Relaxed structures from a DFT study of interstitial H in amorphous In-Zn oxide (In:Zn = 1:3)

They can include metastable forms and reference structures, such as a clean host or a free molecule. Learned potentials proposed many of the starting structures, and made any amorphous part.

A periodic cell (HIn18O81Zn54, charge -1), relaxed in r2SCAN:
154
Lattice="12.4215 0 0 0 12.4215 0 0 0 12.4215" pbc="T T T"
In 9.239 1.111 0.052
Zn 7.326 4.174 0.119
O 3.231 7.244 0.176
Zn 4.761 11.128 0.228
O 10.445 6.577 0.287
Zn 1.314 6.997 0.325
O 5.945 0.332 0.618
O 1.708 4.566 0.627
Zn 10.54 4.555 0.593
In 3.82 5.078 0.577
O 0.936 10.198 0.569
O 10.221 11.785 0.559
Zn 0.994 2.514 0.658
O 0.143 0.683 0.786
O 5.416 9.237 0.796
In 4.428 1.711 0.952
In 1.882 12.034 1.415
O 7.732 7.072 1.502
O 8.128 10.689 1.547
O 11.743 3.367 1.618
O 8.759 4.296 1.569
O 2.516 1.676 1.669
O 5.002 3.564 1.657
Zn 11.055 7.489 1.836
Zn 6.216 5.928 1.949
O 0.488 6.885 1.999
In 4.002 8.282 2.011
O 3.789 11.319 2.042
O 8.673 1.235 2.066
In 7.133 8.988 2.086
Zn 7.202 12.341 2.103
Zn 11.55 1.347 2.282
Zn 10.005 10.933 2.298
O 4.364 6.232 2.421
Zn 0.576 9.457 2.373
In 0.641 4.853 2.5
O 11.049 9.301 2.588
Zn 8.782 5.895 2.769
Zn 8.436 2.958 2.931
O 2.3 8.692 3.095
O 1.143 11.219 3.275
Zn 5.028 3.06 3.468
O 2.392 4.231 3.494
O 10.371 6.582 3.467
O 10.738 12.329 3.469
Zn 2.178 2.265 3.578
O 5.594 8.639 3.595
Zn 4.45 12.279 3.579
O 7.113 5.749 3.823
O 8.257 8.888 3.827
O 0.344 1.749 3.853
O 6.421 12.003 3.853
O 6.856 2.535 4.013
Zn 3.827 5.539 4.117
Zn 2.638 10.351 4.143
O 3.908 1.595 4.156
Zn 9.335 0.756 4.358
Zn 0.083 12.313 4.449
O 12.366 4.667 4.507
In 10.137 8.539 4.509
O 9.602 2.74 4.586
Zn 1.618 7.797 4.736
Zn 5.962 10.254 4.738
Zn 11.568 2.931 4.808
Zn 6.767 4.275 4.987
In 7.117 7.57 5.019
O 4.809 4.202 5.101
Zn 11.317 6.153 5.147
O 12.151 8.053 5.146
O 4.178 11.013 5.095
Zn 6.597 0.983 5.233
Zn 1.707 4.592 5.407
O 2.659 6.374 5.5
O 9.068 7.109 5.932
O 1.999 9.412 5.886
O 8.389 0.466 6.029
Zn 3.986 2.597 5.953
O 10.316 10.034 5.968
O 7.052 9.613 6.237
O 2.187 3.027 6.324
O 0.281 11.909 6.279
In 12.386 9.821 6.368
O 5.71 6.884 6.516
O 5.39 1.488 6.749
O 11.219 2.438 6.725
In 9.146 2.737 6.742
Zn 3.475 10.338 6.745
O 7.346 3.829 6.758
Zn 3.786 7.245 6.946
In 8.7 10.883 6.919
O 11.62 5.77 7.001
Zn 11.552 0.622 7.335
Zn 6.476 5.419 7.567
In 9.613 6.413 7.814
O 4.489 9.056 7.815
Zn 11.629 3.983 7.86
Zn 0.893 6.143 7.998
In 6.471 8.451 8.021
Zn 1.717 2.612 8.118
Zn 4.382 0.576 8.245
In 6.521 2.44 8.286
O 9.749 4.342 8.3
H 0.039 7.592 8.345
O 3.2 11.517 8.314
O 10.191 11.884 8.25
O 2.653 6.869 8.447
O 0.375 10.09 8.389
O 7.586 6.727 8.549
Zn 1.302 11.847 8.472
O 0.508 1.178 8.634
O 8.525 2.064 8.694
O 0.861 4.309 8.78
O 7.879 9.971 8.784
O 3.396 2.105 9.003
O 5.86 4.277 9.106
Zn 1.152 8.428 9.119
O 6.043 0.635 9.346
O 10.275 7.421 9.473
Zn 4.015 10.064 9.452
Zn 11.32 10.731 9.462
Zn 9.273 0.498 9.58
Zn 6.852 11.297 9.832
Zn 9.146 8.865 9.945
Zn 4.252 3.614 9.994
O 5.433 7.456 10.091
In 9.403 3.587 10.239
Zn 6.596 5.871 10.33
O 2.527 9.095 10.284
In 3.38 7.066 10.432
Zn 12.335 1.227 10.562
O 0.357 11.699 10.551
O 5.366 10.473 10.747
Zn 2.958 1.274 10.77
O 10.434 1.666 10.777
O 3.236 4.979 10.845
In 1.054 4.504 10.891
Zn 11.214 6.532 10.861
O 0.781 6.674 10.929
O 10.43 9.996 10.939
O 8.151 12.182 11.045
O 11.213 4.477 11.115
O 8.302 5.265 11.087
Zn 6.414 1.232 11.239
O 1.356 2.409 11.154
Zn 1.861 10.588 11.277
O 4.652 2.249 11.394
Zn 6.046 8.716 11.435
O 7.888 2.548 11.631
O 7.991 8.712 11.561
O 3.047 12.075 11.855
Zn 8.861 10.53 12.074
Zn 8.594 6.932 12.163
Zn 11.809 11.172 12.218
O 5.863 5.442 12.387

A periodic cell (HIn18O81Zn54, charge -1), relaxed in HSE06:
154
Lattice="12.4215 0 0 0 12.4215 0 0 0 12.4215" pbc="T T T"
O 5.859 5.363 0.015
Zn 7.36 4.149 0.12
O 3.255 7.186 0.197
Zn 4.815 11.171 0.17
O 10.446 6.597 0.308
Zn 1.355 6.854 0.376
O 6.057 0.343 0.53
O 10.205 11.756 0.53
Zn 0.909 2.547 0.646
O 1.687 4.624 0.638
Zn 10.522 4.574 0.595
In 3.832 4.956 0.588
O 0.953 10.264 0.581
O 0.071 0.696 0.764
O 5.362 9.28 0.824
In 4.381 1.528 1.009
In 1.849 12.12 1.376
O 7.706 7.084 1.492
O 8.125 10.667 1.549
O 2.42 1.766 1.628
O 11.725 3.405 1.634
O 8.752 4.298 1.592
O 4.926 3.421 1.653
Zn 11.091 7.492 1.859
O 3.9 11.839 1.912
O 8.722 1.244 1.98
Zn 6.226 5.902 1.955
In 4.018 8.175 1.995
O 0.51 6.877 2.055
In 7.122 8.987 2.079
Zn 7.23 12.353 2.079
Zn 11.484 1.353 2.269
Zn 10.001 10.925 2.276
O 4.371 6.158 2.425
Zn 0.608 9.496 2.355
In 0.62 4.848 2.531
O 11.082 9.316 2.599
Zn 8.782 5.916 2.757
Zn 8.458 2.905 2.924
O 2.351 8.728 3.069
O 1.223 11.259 3.237
Zn 2.152 2.282 3.537
Zn 5.021 3.033 3.476
O 2.355 4.247 3.52
O 10.36 6.607 3.477
O 10.72 12.309 3.468
O 5.603 8.609 3.571
Zn 4.476 12.318 3.682
O 0.306 1.762 3.827
O 7.129 5.744 3.826
O 8.254 8.863 3.816
O 6.449 12.003 3.845
O 6.863 2.517 4.006
Zn 3.815 5.519 4.136
O 3.852 1.618 4.197
Zn 2.618 10.343 4.19
Zn 0.099 12.32 4.389
Zn 9.396 0.706 4.472
O 12.335 4.675 4.531
In 10.135 8.548 4.499
O 9.594 2.697 4.616
Zn 1.619 7.81 4.71
Zn 6.007 10.235 4.699
Zn 11.567 2.929 4.826
Zn 6.769 4.255 4.969
In 7.132 7.548 5.011
O 4.82 4.194 5.095
O 12.156 8.075 5.141
O 4.203 10.965 5.071
Zn 6.629 0.98 5.245
Zn 11.311 6.18 5.165
Zn 1.684 4.609 5.42
O 2.655 6.395 5.493
O 9.073 7.106 5.942
O 1.999 9.421 5.887
Zn 3.97 2.613 5.96
O 10.309 10.006 5.976
O 8.374 0.399 6.061
O 7.068 9.589 6.217
O 0.251 11.899 6.212
O 2.187 3.075 6.364
In 12.38 9.834 6.353
O 5.715 6.877 6.502
O 11.215 2.448 6.745
O 7.353 3.843 6.749
Zn 3.499 10.328 6.745
O 5.391 1.495 6.752
In 9.162 2.799 6.758
In 8.708 10.852 6.926
O 11.61 5.802 7.023
Zn 3.784 7.229 6.954
Zn 11.583 0.615 7.316
Zn 6.473 5.42 7.575
In 9.604 6.427 7.823
O 4.512 9.04 7.811
Zn 11.624 4.011 7.857
In 6.487 8.454 7.979
Zn 1.719 2.625 8.143
Zn 0.866 6.162 8.067
O 10.215 11.866 8.228
Zn 4.386 0.593 8.269
In 6.532 2.443 8.262
O 9.739 4.361 8.306
O 3.229 11.505 8.306
O 0.395 10.092 8.357
O 7.567 6.744 8.544
O 2.646 6.89 8.469
H 12.416 7.582 8.482
Zn 1.334 11.833 8.525
O 0.529 1.158 8.618
O 8.526 2.079 8.653
O 0.842 4.315 8.798
O 7.868 9.97 8.761
O 3.393 2.105 9.02
O 5.861 4.254 9.105
Zn 1.196 8.456 9.097
O 6.051 0.671 9.357
Zn 4.027 10.036 9.447
Zn 11.327 10.718 9.443
Zn 9.29 0.517 9.522
O 10.231 7.393 9.498
Zn 6.861 11.322 9.839
Zn 9.129 8.865 9.945
Zn 4.264 3.594 10.022
In 9.402 3.602 10.238
O 5.406 7.423 10.152
Zn 6.58 5.857 10.344
O 2.55 9.085 10.305
Zn 12.32 1.22 10.538
In 3.364 7.038 10.467
O 0.364 11.688 10.528
O 10.427 1.676 10.743
O 5.384 10.467 10.727
Zn 2.926 1.313 10.798
In 1.043 4.502 10.895
O 3.229 4.955 10.86
Zn 11.226 6.548 10.88
O 10.461 9.954 10.92
O 0.785 6.636 10.97
O 8.221 12.141 10.979
O 11.189 4.479 11.122
O 8.291 5.273 11.091
Zn 6.365 1.319 11.23
O 1.306 2.425 11.151
Zn 1.868 10.576 11.289
O 4.587 2.248 11.468
Zn 6.027 8.72 11.455
O 7.908 2.554 11.573
O 7.976 8.713 11.561
O 3.033 12.076 11.817
Zn 8.873 10.507 12.055
Zn 8.599 6.939 12.168
Zn 11.8 11.166 12.191
In 9.216 1.066 12.396

A periodic cell (HIn18O81Zn54, charge +1), relaxed in r2SCAN:
154
Lattice="12.4215 0 0 0 12.4215 0 0 0 12.4215" pbc="T T T"
In 9.219 1.046 0.068
Zn 7.316 4.165 0.132
O 3.201 7.318 0.176
Zn 1.249 7.603 0.206
O 10.385 6.593 0.282
Zn 4.783 11.155 0.283
O 0.84 9.676 0.435
O 10.361 11.732 0.462
O 1.726 4.552 0.613
Zn 10.515 4.577 0.627
In 3.771 5.203 0.582
O 5.954 0.353 0.659
Zn 1.127 2.638 0.695
O 0.232 0.794 0.8
O 5.433 9.266 0.828
In 4.58 1.857 1.052
O 7.648 7.029 1.536
O 8.166 10.679 1.536
In 1.953 12.158 1.46
O 11.769 3.433 1.635
O 8.742 4.287 1.598
O 2.631 1.753 1.68
O 5.132 3.716 1.757
Zn 11.028 7.511 1.811
O 0.484 6.978 1.863
Zn 6.18 5.809 2.005
O 8.664 1.218 2.054
In 4.027 8.308 2.05
In 7.144 8.978 2.115
O 3.785 11.306 2.091
Zn 7.217 12.31 2.145
Zn 10.052 10.985 2.241
Zn 11.568 1.488 2.282
O 4.338 6.262 2.446
Zn 0.577 9.376 2.43
In 0.633 4.995 2.474
O 11.037 9.325 2.591
Zn 8.767 5.899 2.802
Zn 8.467 2.932 2.963
O 2.317 8.677 3.144
O 1.137 11.195 3.158
O 10.395 6.573 3.428
O 10.745 12.41 3.386
Zn 5.1 3.074 3.54
O 2.367 4.306 3.483
Zn 2.212 2.337 3.579
O 5.594 8.645 3.627
Zn 4.467 12.307 3.617
O 0.4 1.751 3.862
O 7.11 5.736 3.87
O 8.256 8.852 3.851
O 6.424 11.995 3.887
O 6.911 2.528 4.09
Zn 2.639 10.37 4.128
O 3.925 1.634 4.173
Zn 3.831 5.555 4.159
Zn 0.066 12.281 4.338
Zn 9.38 0.726 4.42
O 12.347 4.685 4.512
In 10.149 8.529 4.486
O 9.652 2.711 4.634
Zn 11.617 2.916 4.844
Zn 1.651 7.799 4.788
Zn 5.931 10.246 4.768
O 4.821 4.225 5.139
Zn 6.792 4.283 5.055
In 7.117 7.552 5.052
O 12.167 8.039 5.127
O 4.154 11.041 5.119
Zn 11.294 6.162 5.175
Zn 6.625 0.963 5.286
Zn 1.686 4.556 5.381
O 2.644 6.363 5.606
O 9.145 6.991 5.889
O 1.987 9.45 5.892
Zn 4.013 2.615 5.991
O 10.285 9.925 6.05
O 8.419 0.414 6.06
O 7.038 9.57 6.245
O 0.127 11.845 6.155
O 2.217 3.061 6.385
In 12.371 9.779 6.384
O 5.71 6.882 6.585
O 5.399 1.485 6.792
O 11.27 2.422 6.805
In 9.188 2.778 6.777
O 7.376 3.845 6.82
Zn 3.448 10.377 6.771
In 8.675 10.84 6.927
Zn 3.752 7.344 6.975
O 11.76 5.856 7.067
H 1.23 0.722 7.23
Zn 11.479 0.548 7.29
Zn 6.529 5.448 7.634
Zn 1.085 6.005 7.78
In 9.656 6.439 7.812
O 4.464 9.056 7.819
Zn 11.663 4.015 7.899
In 6.453 8.455 8.045
O 0.925 0.921 8.137
Zn 1.861 2.719 8.242
Zn 4.381 0.581 8.306
In 6.539 2.451 8.321
O 9.8 4.378 8.314
O 10.201 11.869 8.286
O 3.216 11.496 8.382
O 2.431 7.086 8.465
O 0.289 9.813 8.467
O 7.661 6.792 8.595
O 8.564 2.088 8.723
O 0.899 4.302 8.82
O 7.869 9.97 8.798
Zn 1.35 11.54 8.869
O 3.478 2.136 9.095
O 5.887 4.296 9.146
O 6.061 0.65 9.387
O 10.459 7.511 9.365
Zn 0.983 8.289 9.41
Zn 11.214 10.644 9.425
Zn 4.05 10.049 9.483
Zn 9.296 0.519 9.608
Zn 6.855 11.301 9.848
Zn 9.07 8.72 9.912
Zn 4.302 3.674 10.088
O 5.43 7.483 10.065
In 9.418 3.583 10.265
O 2.551 9.139 10.339
Zn 6.572 5.867 10.385
In 3.391 7.129 10.438
O 0.322 11.634 10.57
O 10.455 1.655 10.845
O 3.181 5.055 10.8
O 0.703 6.882 10.833
O 5.371 10.503 10.792
Zn 2.958 1.337 10.867
In 1.021 4.569 10.928
Zn 11.122 6.547 10.877
O 10.382 9.85 10.916
O 1.292 2.389 11.114
O 11.23 4.524 11.133
O 8.311 5.257 11.098
O 8.181 12.147 11.054
Zn 12.27 1.036 11.235
Zn 6.407 1.242 11.26
Zn 1.909 10.553 11.434
O 4.648 2.291 11.473
Zn 6.02 8.728 11.461
O 7.965 8.67 11.543
O 7.887 2.534 11.643
O 2.993 12.077 11.922
Zn 8.826 10.489 12.057
Zn 8.519 6.903 12.222
Zn 11.7 10.589 12.165
O 5.817 5.426 12.318

A periodic cell (HIn18O81Zn54, charge +1), relaxed in HSE06:
154
Lattice="12.4215 0 0 0 12.4215 0 0 0 12.4215" pbc="T T T"
In 9.213 1.034 0.037
Zn 7.342 4.162 0.135
O 3.205 7.303 0.178
Zn 1.251 7.579 0.209
O 10.392 6.601 0.289
Zn 4.779 11.157 0.293
O 0.814 9.647 0.419
O 10.353 11.728 0.452
O 1.738 4.554 0.609
Zn 10.52 4.587 0.632
In 3.778 5.197 0.584
O 5.94 0.366 0.661
Zn 1.119 2.642 0.699
O 0.23 0.789 0.808
O 5.423 9.265 0.842
In 4.562 1.855 1.033
O 7.649 7.046 1.539
O 8.158 10.672 1.538
In 1.959 12.182 1.462
O 11.781 3.446 1.64
O 8.748 4.292 1.614
O 2.629 1.76 1.677
O 5.094 3.693 1.75
Zn 11.043 7.505 1.832
O 0.487 6.951 1.866
O 8.666 1.227 2.001
Zn 6.186 5.828 2.006
In 4.032 8.293 2.051
In 7.143 8.982 2.122
O 3.776 11.338 2.096
Zn 7.223 12.32 2.137
Zn 10.049 10.991 2.235
Zn 11.571 1.488 2.286
O 4.343 6.26 2.436
Zn 0.581 9.402 2.413
In 0.641 4.987 2.474
O 11.041 9.332 2.601
Zn 8.766 5.912 2.804
Zn 8.483 2.904 2.961
O 2.325 8.683 3.128
O 1.144 11.209 3.141
O 10.727 -0.001 3.389
O 10.388 6.591 3.445
Zn 5.108 3.063 3.535
O 2.361 4.311 3.481
Zn 2.214 2.344 3.578
O 5.604 8.638 3.616
Zn 4.477 12.308 3.631
O 8.261 8.837 3.849
O 0.397 1.759 3.866
O 7.116 5.746 3.875
O 6.428 11.998 3.881
O 6.92 2.527 4.088
Zn 2.645 10.373 4.11
O 3.922 1.635 4.171
Zn 3.832 5.558 4.152
Zn 0.065 12.284 4.319
Zn 9.414 0.712 4.494
O 12.345 4.695 4.51
In 10.149 8.532 4.487
O 9.652 2.698 4.664
Zn 1.652 7.827 4.791
Zn 5.941 10.241 4.756
Zn 11.624 2.926 4.859
Zn 6.791 4.279 5.047
O 4.827 4.228 5.119
In 7.133 7.549 5.052
O 12.164 8.053 5.138
O 4.162 11.025 5.114
Zn 11.31 6.178 5.188
Zn 6.636 0.961 5.288
Zn 1.69 4.579 5.37
O 2.654 6.384 5.59
O 9.154 6.991 5.903
O 1.968 9.487 5.877
Zn 4.017 2.629 5.977
O 8.399 0.357 6.072
O 10.278 9.909 6.058
O 0.083 11.848 6.137
O 7.045 9.549 6.235
O 2.225 3.092 6.384
In 12.361 9.791 6.381
O 5.728 6.875 6.58
O 5.402 1.503 6.796
O 11.262 2.438 6.824
In 9.203 2.845 6.794
O 7.384 3.859 6.816
Zn 3.453 10.367 6.765
In 8.671 10.815 6.927
Zn 3.768 7.32 6.981
O 11.774 5.861 7.087
H 1.195 0.682 7.202
Zn 11.459 0.552 7.293
Zn 6.544 5.454 7.652
Zn 1.094 5.98 7.829
In 9.659 6.456 7.818
O 4.476 9.044 7.813
Zn 11.661 4.032 7.92
In 6.457 8.452 8.023
O 0.918 0.896 8.11
Zn 1.85 2.694 8.219
Zn 4.388 0.589 8.311
In 6.55 2.454 8.307
O 9.796 4.402 8.33
O 10.191 11.868 8.288
O 3.229 11.489 8.379
O 2.445 7.076 8.478
O 0.293 9.81 8.454
O 7.661 6.813 8.592
O 8.569 2.113 8.705
O 0.901 4.278 8.842
O 7.85 9.97 8.78
Zn 1.359 11.531 8.861
O 3.455 2.122 9.098
O 5.885 4.28 9.141
O 6.074 0.666 9.377
O 10.441 7.503 9.376
Zn 1.01 8.296 9.408
Zn 11.22 10.647 9.414
Zn 4.051 10.034 9.478
Zn 9.286 0.537 9.593
Zn 6.846 11.302 9.848
Zn 9.052 8.72 9.911
Zn 4.29 3.66 10.075
O 5.418 7.468 10.086
In 9.416 3.592 10.272
Zn 6.554 5.853 10.406
O 2.561 9.13 10.351
In 3.392 7.117 10.451
O 0.328 11.626 10.564
O 10.448 1.659 10.841
O 3.186 5.05 10.805
O 0.709 6.865 10.825
O 5.367 10.502 10.79
Zn 2.941 1.336 10.874
In 1.028 4.561 10.939
Zn 11.13 6.542 10.882
O 10.367 9.859 10.894
O 8.178 12.149 11.041
O 1.278 2.389 11.127
O 11.229 4.517 11.135
O 8.311 5.26 11.099
Zn 12.263 1.026 11.245
Zn 6.402 1.253 11.257
Zn 1.897 10.538 11.449
O 4.636 2.28 11.465
Zn 6.014 8.733 11.467
O 7.958 8.67 11.544
O 7.896 2.537 11.621
O 2.974 12.068 11.933
Zn 8.82 10.489 12.053
Zn 11.684 10.578 12.146
Zn 8.528 6.911 12.232
O 5.824 5.409 12.343

A periodic cell (HIn18O81Zn54, charge +1), relaxed in r2SCAN:
154
Lattice="12.4215 0 0 0 12.4215 0 0 0 12.4215" pbc="T T T"
In 9.321 1.056 0.033
Zn 7.331 4.143 0.118
O 3.196 7.251 0.18
Zn 1.25 7.635 0.219
O 10.383 6.578 0.292
Zn 4.787 11.155 0.259
O 0.887 9.721 0.478
O 10.324 11.709 0.516
O 5.963 0.344 0.644
O 1.707 4.522 0.622
Zn 10.514 4.556 0.636
In 3.768 5.11 0.57
Zn 1.007 2.571 0.682
O 0.18 0.734 0.84
O 5.393 9.269 0.8
In 4.531 1.805 1.01
O 7.644 7.02 1.524
O 8.145 10.665 1.55
In 1.909 12.18 1.453
O 8.733 4.282 1.603
O 2.596 1.77 1.684
O 11.746 3.412 1.671
O 5.1 3.653 1.729
Zn 11.045 7.517 1.795
O 0.5 6.993 1.886
O 8.743 1.208 2.029
Zn 6.202 5.761 1.986
In 4.047 8.17 1.981
In 7.122 8.961 2.083
O 3.817 11.437 2.133
Zn 7.255 12.341 2.111
Zn 11.557 1.401 2.327
Zn 10.021 10.98 2.287
O 4.356 6.172 2.443
Zn 0.573 9.429 2.447
In 0.629 4.988 2.459
O 11.036 9.323 2.6
Zn 8.776 5.893 2.789
Zn 8.467 2.899 2.95
O 2.361 8.667 3.114
O 1.215 11.181 3.232
O 10.389 6.601 3.426
Zn 5.046 3.106 3.536
O 2.343 4.316 3.517
O 10.771 12.33 3.49
Zn 2.172 2.348 3.569
O 5.563 8.635 3.588
Zn 4.562 0.023 3.684
Zn 3.005 10.395 3.675
O 0.384 1.72 3.911
O 7.122 5.731 3.865
O 8.201 8.867 3.855
O 6.481 12.024 3.882
O 6.875 2.53 4.047
O 3.876 1.687 4.23
Zn 3.806 5.568 4.184
In 10.113 8.532 4.447
Zn 0.123 12.256 4.437
Zn 9.415 0.697 4.484
O 12.315 4.712 4.501
O 9.628 2.689 4.627
Zn 1.621 7.878 4.745
Zn 6.034 10.245 4.699
Zn 11.593 2.937 4.816
Zn 6.794 4.267 5.037
O 4.203 11 5.044
In 7.108 7.532 5.054
O 4.821 4.25 5.152
Zn 11.264 6.176 5.197
O 12.157 8.084 5.169
Zn 6.647 1.013 5.297
Zn 1.639 4.598 5.394
H 1.721 10.43 5.524
O 2.627 6.456 5.572
O 9.167 6.992 5.888
Zn 3.983 2.667 6.036
O 1.933 9.586 5.96
O 10.18 9.953 5.987
O 8.398 0.438 6.099
O 7.016 9.575 6.262
O 0.222 11.746 6.268
O 2.203 3.156 6.448
In 12.158 9.714 6.524
O 5.713 6.867 6.584
Zn 3.64 10.397 6.73
O 5.382 1.498 6.784
O 11.281 2.433 6.765
In 9.197 2.758 6.781
O 7.38 3.824 6.801
Zn 3.777 7.28 6.995
In 8.636 10.868 6.972
O 11.773 5.867 7.081
Zn 11.63 0.595 7.34
Zn 6.533 5.42 7.622
Zn 1.096 5.952 7.843
In 9.654 6.428 7.825
O 4.458 9.03 7.819
Zn 11.671 4.004 7.893
In 6.459 8.436 8.062
Zn 1.703 2.532 8.189
Zn 4.374 0.581 8.307
In 6.541 2.438 8.313
O 9.805 4.367 8.304
O 3.199 11.49 8.318
O 10.229 11.836 8.26
O 2.447 7.066 8.47
O 0.284 9.785 8.507
O 7.656 6.76 8.575
Zn 1.298 11.647 8.649
O 0.567 1.026 8.676
O 8.559 2.08 8.718
O 0.89 4.262 8.845
O 7.866 9.951 8.818
O 3.402 2.093 9.062
O 5.859 4.278 9.129
O 6.059 0.643 9.38
O 10.454 7.505 9.376
Zn 0.994 8.283 9.452
Zn 4.006 10.058 9.468
Zn 11.245 10.687 9.498
Zn 9.312 0.502 9.567
Zn 9.114 8.756 9.945
Zn 6.865 11.305 9.865
Zn 4.241 3.628 10.016
O 5.444 7.462 10.059
In 9.431 3.574 10.253
Zn 6.559 5.829 10.384
In 3.408 7.1 10.445
O 2.577 9.104 10.372
Zn 12.377 1.13 10.642
O 0.357 11.567 10.596
O 10.485 1.654 10.769
O 3.192 5.03 10.799
O 5.359 10.495 10.756
Zn 2.961 1.316 10.858
In 1.03 4.556 10.941
Zn 11.128 6.537 10.888
O 0.706 6.88 10.855
O 10.42 9.849 10.971
O 8.211 12.149 11.042
O 11.228 4.514 11.148
O 8.309 5.248 11.084
O 1.338 2.408 11.167
Zn 6.443 1.247 11.26
O 4.664 2.279 11.436
Zn 6.028 8.738 11.433
Zn 1.914 10.571 11.392
O 7.935 2.522 11.642
O 7.967 8.671 11.555
O 3.024 12.073 11.951
Zn 8.853 10.49 12.078
Zn 8.52 6.894 12.208
Zn 11.764 10.744 12.198
O 5.824 5.397 12.328

A periodic cell (HIn18O81Zn54, charge +1), relaxed in HSE06:
154
Lattice="12.4215 0 0 0 12.4215 0 0 0 12.4215" pbc="T T T"
In 9.315 1.042 0.003
Zn 7.358 4.143 0.119
O 3.2 7.247 0.18
Zn 1.249 7.61 0.22
O 10.386 6.587 0.298
Zn 4.784 11.159 0.268
O 0.852 9.684 0.455
O 10.319 11.708 0.506
O 1.722 4.519 0.619
Zn 10.517 4.565 0.642
In 3.772 5.117 0.572
O 5.947 0.358 0.65
Zn 1.003 2.566 0.681
O 5.386 9.268 0.81
O 0.191 0.726 0.857
In 4.53 1.82 1
O 7.634 7.032 1.525
In 1.924 12.202 1.457
O 8.736 4.289 1.617
O 8.137 10.656 1.553
O 2.608 1.775 1.679
O 11.759 3.423 1.673
O 5.074 3.648 1.734
Zn 11.062 7.505 1.817
O 0.503 6.956 1.884
O 8.74 1.217 1.979
Zn 6.199 5.772 1.992
In 4.047 8.172 1.981
In 7.117 8.962 2.09
O 3.805 11.442 2.14
Zn 7.258 12.344 2.107
Zn 11.561 1.397 2.33
Zn 10.021 10.981 2.278
O 4.353 6.182 2.433
Zn 0.571 9.456 2.424
In 0.64 4.972 2.458
O 11.038 9.325 2.611
Zn 8.769 5.91 2.791
Zn 8.481 2.877 2.947
O 2.361 8.671 3.098
O 1.214 11.193 3.21
O 10.38 6.613 3.441
Zn 5.055 3.093 3.538
O 2.34 4.316 3.516
O 10.751 12.338 3.491
Zn 2.178 2.347 3.566
O 5.569 8.637 3.576
Zn 4.559 0.01 3.693
Zn 2.988 10.398 3.681
O 8.208 8.841 3.849
O 0.383 1.724 3.913
O 7.123 5.742 3.875
O 6.477 12.027 3.879
O 6.885 2.531 4.048
O 3.878 1.683 4.229
Zn 3.807 5.572 4.175
In 10.113 8.53 4.448
Zn 0.116 12.255 4.414
Zn 9.435 0.688 4.543
O 12.313 4.716 4.498
O 9.629 2.677 4.65
Zn 1.622 7.896 4.741
Zn 6.03 10.242 4.694
Zn 11.6 2.942 4.828
Zn 6.791 4.265 5.033
O 4.202 10.987 5.045
O 4.823 4.253 5.136
In 7.123 7.531 5.056
Zn 11.278 6.186 5.207
O 12.157 8.095 5.176
Zn 6.654 1.011 5.298
Zn 1.642 4.611 5.383
O 2.634 6.472 5.559
H 1.688 10.474 5.567
O 9.18 6.989 5.902
O 1.924 9.614 5.949
Zn 3.982 2.681 6.025
O 10.173 9.932 5.996
O 8.38 0.392 6.11
O 7.025 9.556 6.248
O 0.198 11.734 6.241
O 2.21 3.186 6.461
In 12.146 9.714 6.521
O 5.728 6.864 6.578
Zn 3.633 10.391 6.733
O 5.386 1.518 6.789
O 11.273 2.44 6.779
In 9.21 2.807 6.793
O 7.391 3.838 6.798
Zn 3.786 7.269 6.995
In 8.635 10.848 6.968
O 11.791 5.869 7.095
Zn 11.631 0.589 7.337
Zn 6.547 5.427 7.638
In 9.657 6.437 7.831
O 4.473 9.025 7.812
Zn 11.672 4.016 7.9
Zn 1.108 5.929 7.886
In 6.464 8.435 8.039
Zn 1.709 2.53 8.191
Zn 4.384 0.593 8.312
In 6.551 2.444 8.3
O 9.805 4.384 8.316
O 3.215 11.489 8.32
O 10.222 11.836 8.255
O 2.461 7.058 8.481
O 0.284 9.777 8.49
O 7.659 6.782 8.568
O 0.575 1.01 8.662
O 8.561 2.103 8.698
Zn 1.313 11.637 8.66
O 7.849 9.956 8.797
O 0.885 4.247 8.872
O 3.396 2.085 9.073
O 5.86 4.265 9.123
O 6.074 0.659 9.371
O 10.436 7.495 9.384
Zn 1.019 8.287 9.447
Zn 9.303 0.518 9.547
Zn 4.012 10.043 9.464
Zn 11.248 10.686 9.479
Zn 9.095 8.753 9.94
Zn 6.858 11.307 9.862
Zn 4.24 3.623 10.017
O 5.432 7.451 10.076
In 9.431 3.583 10.257
Zn 6.541 5.817 10.402
O 2.586 9.098 10.377
In 3.409 7.093 10.455
Zn 12.371 1.128 10.618
O 0.359 11.559 10.586
O 10.477 1.658 10.758
O 3.194 5.03 10.805
O 0.71 6.863 10.845
O 5.359 10.496 10.756
Zn 2.951 1.316 10.869
Zn 11.133 6.531 10.892
O 10.399 9.864 10.944
In 1.035 4.549 10.955
O 8.207 12.153 11.029
O 8.309 5.252 11.082
O 1.324 2.404 11.17
O 11.226 4.507 11.152
Zn 6.441 1.254 11.258
O 4.656 2.271 11.435
Zn 6.023 8.742 11.437
Zn 1.902 10.554 11.412
O 7.946 2.525 11.623
O 7.961 8.671 11.553
O 3.01 12.06 11.961
Zn 8.844 10.491 12.074
Zn 8.526 6.901 12.219
Zn 11.745 10.731 12.171
O 5.826 5.377 12.343
